Relaxed structures from a DFT study of interstitial C at the 1/2⟨111⟩ screw dislocation in Ta (Im-3m)

They can include metastable forms and reference structures, such as a clean host or a free molecule. Learned potentials proposed many of the starting structures, and made any amorphous part.

The defect in the perfect supercell (CTa216), relaxed in PBEsol with the first 30 atoms held:
217
Lattice="21.4369 0 -0.9474 12.0583 20.8855 0 0 0 8.5265" pbc="T T T"
Ta 12.058 11.603 0
Ta 24.117 13.924 0
Ta 10.719 9.283 0.947
Ta 6.699 11.603 0.947
Ta 14.738 11.603 0.947
Ta 18.757 13.924 0.947
Ta 26.796 13.924 0.947
Ta 22.777 16.244 0.947
Ta 9.379 11.603 1.895
Ta 21.437 13.924 1.895
Ta 12.058 11.603 2.842
Ta 24.117 13.924 2.842
Ta 10.719 9.283 3.79
Ta 6.699 11.603 3.79
Ta 14.738 11.603 3.79
Ta 18.757 13.924 3.79
Ta 26.796 13.924 3.79
Ta 22.777 16.244 3.79
Ta 9.379 11.603 4.737
Ta 21.437 13.924 4.737
Ta 12.058 11.603 5.684
Ta 24.117 13.924 5.684
Ta 10.719 9.283 6.632
Ta 6.699 11.603 6.632
Ta 14.738 11.603 6.632
Ta 18.757 13.924 6.632
Ta 26.796 13.924 6.632
Ta 22.777 16.244 6.632
Ta 9.379 11.603 7.579
Ta 21.437 13.924 7.579
Ta 4.124 2.319 -0.008
Ta 12.05 2.321 0.005
Ta 8.05 4.653 -0.009
Ta 16.041 4.658 0.025
Ta 12.053 6.97 0.004
Ta 20.096 6.959 0.01
Ta 8.039 9.287 -0.003
Ta 16.078 9.29 0.004
Ta 24.11 9.278 -0.005
Ta 20.098 11.602 0.001
Ta 8.04 13.921 0.001
Ta 16.076 13.922 -0.001
Ta 20.098 16.239 -0.002
Ta 28.137 16.237 0.005
Ta 12.058 16.254 -0.001
Ta 16.082 18.558 -0.015
Ta 24.112 18.558 0.004
Ta 32.151 18.565 0.012
Ta 20.11 20.873 -0.01
Ta 28.1 20.87 0.024
Ta 19.776 2.316 0.24
Ta 22.727 2.321 0.84
Ta 6.727 2.319 0.936
Ta 2.708 4.646 0.91
Ta 10.714 4.647 0.949
Ta 22.768 6.947 0.927
Ta 6.703 6.973 0.938
Ta 18.762 9.284 0.949
Ta 26.792 9.286 0.942
Ta 22.776 11.601 0.946
Ta 10.719 13.924 0.948
Ta 14.731 16.249 0.943
Ta 18.762 18.554 0.937
Ta 14.765 20.88 0.912
Ta 22.774 20.88 0.948
Ta 14.701 2.321 0.964
Ta 18.695 4.705 1.007
Ta 14.727 6.973 0.956
Ta 26.786 18.555 0.955
Ta 30.749 20.82 1.01
Ta 21.413 0 1.904
Ta 9.382 2.32 1.892
Ta 21.417 4.64 1.904
Ta 5.372 4.652 1.871
Ta 13.38 4.652 1.904
Ta 9.377 6.967 1.892
Ta 17.405 6.982 1.913
Ta 25.449 6.964 1.876
Ta 13.396 9.288 1.898
Ta 21.438 9.275 1.895
Ta 17.419 11.604 1.895
Ta 25.455 11.604 1.893
Ta 13.396 13.926 1.893
Ta 9.383 16.241 1.899
Ta 17.413 16.242 1.889
Ta 25.455 16.239 1.898
Ta 29.464 18.544 1.914
Ta 13.387 18.58 1.875
Ta 21.438 18.559 1.891
Ta 17.431 20.874 1.87
Ta 25.44 20.876 1.904
Ta 17.357 2.321 1.952
Ta 4.04 2.32 2.803
Ta 12.054 2.322 2.847
Ta 8.043 4.647 2.836
Ta 12.054 6.968 2.847
Ta 8.037 9.286 2.84
Ta 16.077 9.288 2.85
Ta 24.114 9.288 2.838
Ta 20.098 11.604 2.844
Ta 8.041 13.922 2.843
Ta 16.075 13.924 2.84
Ta 20.096 16.24 2.84
Ta 28.136 16.238 2.85
Ta 12.058 16.252 2.842
Ta 16.07 18.564 2.823
Ta 24.114 18.559 2.846
Ta 20.103 20.878 2.835
Ta 20.072 2.322 2.949
Ta 16.057 4.657 2.873
Ta 20.096 6.959 2.86
Ta 32.153 18.567 2.861
Ta 28.115 20.869 2.873
Ta 2.688 0.001 3.739
Ta 2.69 4.641 3.739
Ta 18.748 0 3.84
Ta 6.706 2.32 3.777
Ta 14.731 2.321 3.802
Ta 10.718 4.646 3.79
Ta 18.749 4.641 3.84
Ta 6.699 6.97 3.778
Ta 14.736 6.969 3.801
Ta 22.78 6.961 3.771
Ta 18.761 9.286 3.793
Ta 26.796 9.289 3.782
Ta 22.775 11.604 3.788
Ta 10.72 13.923 3.791
Ta 14.735 16.241 3.786
Ta 18.759 18.557 3.778
Ta 26.796 18.558 3.801
Ta 22.778 20.881 3.789
Ta 1.366 2.32 4.63
Ta 9.383 2.32 4.732
Ta 13.392 4.649 4.744
Ta 21.462 4.641 4.728
Ta 5.381 4.659 4.706
Ta 9.382 6.968 4.733
Ta 13.399 9.287 4.74
Ta 21.438 9.275 4.737
Ta 17.42 11.603 4.739
Ta 25.454 11.604 4.736
Ta 13.397 13.923 4.735
Ta 9.381 16.239 4.741
Ta 17.418 16.239 4.729
Ta 25.458 16.241 4.74
Ta 13.399 18.568 4.719
Ta 21.442 18.559 4.732
Ta 17.439 20.87 4.706
Ta 25.452 20.88 4.743
Ta 17.398 2.322 4.776
Ta 17.426 6.964 4.756
Ta 29.484 18.563 4.756
Ta 4.08 2.321 5.626
Ta 0.021 0.001 5.675
Ta 12.055 2.321 5.687
Ta 8.056 4.651 5.676
Ta 16.065 4.653 5.708
Ta 20.108 6.947 5.704
Ta 4.032 6.983 5.665
Ta 12.057 6.968 5.688
Ta 8.041 9.288 5.681
Ta 16.082 9.285 5.69
Ta 24.113 9.286 5.68
Ta 20.099 11.601 5.686
Ta 8.04 13.923 5.686
Ta 16.076 13.923 5.684
Ta 20.1 16.239 5.681
Ta 28.141 16.241 5.69
Ta 12.058 16.252 5.684
Ta 16.09 18.545 5.666
Ta 24.118 18.56 5.688
Ta 20.116 20.875 5.675
Ta 28.124 20.875 5.708
Ta 20.148 2.32 5.791
Ta 6.736 2.32 6.615
Ta 14.711 2.322 6.643
Ta 10.722 4.647 6.631
Ta 2.747 4.707 6.568
Ta 6.71 6.972 6.624
Ta 14.734 6.973 6.642
Ta 22.781 6.962 6.619
Ta 18.764 9.278 6.636
Ta 26.796 9.29 6.626
Ta 22.776 11.603 6.631
Ta 10.72 13.926 6.633
Ta 14.733 16.243 6.63
Ta 18.769 18.554 6.623
Ta 26.793 18.555 6.641
Ta 14.8 20.822 6.572
Ta 22.782 20.88 6.63
Ta 18.731 4.647 6.667
Ta 10.728 18.58 6.652
Ta 30.788 20.881 6.668
Ta 1.661 2.326 7.338
Ta 21.437 0.106 7.578
Ta 9.387 2.32 7.574
Ta 17.313 2.322 7.587
C 21.437 2.32 7.579
Ta 21.437 4.535 7.58
Ta 5.396 4.657 7.555
Ta 13.386 4.654 7.589
Ta 9.383 6.97 7.575
Ta 17.413 6.969 7.594
Ta 13.397 9.288 7.582
Ta 21.437 9.273 7.58
Ta 17.419 11.605 7.58
Ta 25.455 11.606 7.578
Ta 13.397 13.924 7.578
Ta 9.385 16.248 7.584
Ta 17.418 16.237 7.575
Ta 25.456 16.24 7.582
Ta 13.4 18.567 7.569
Ta 21.442 18.557 7.575
Ta 29.47 18.557 7.593
Ta 17.454 20.869 7.554
Ta 25.445 20.874 7.588
Ta 4.025 6.97 8.512
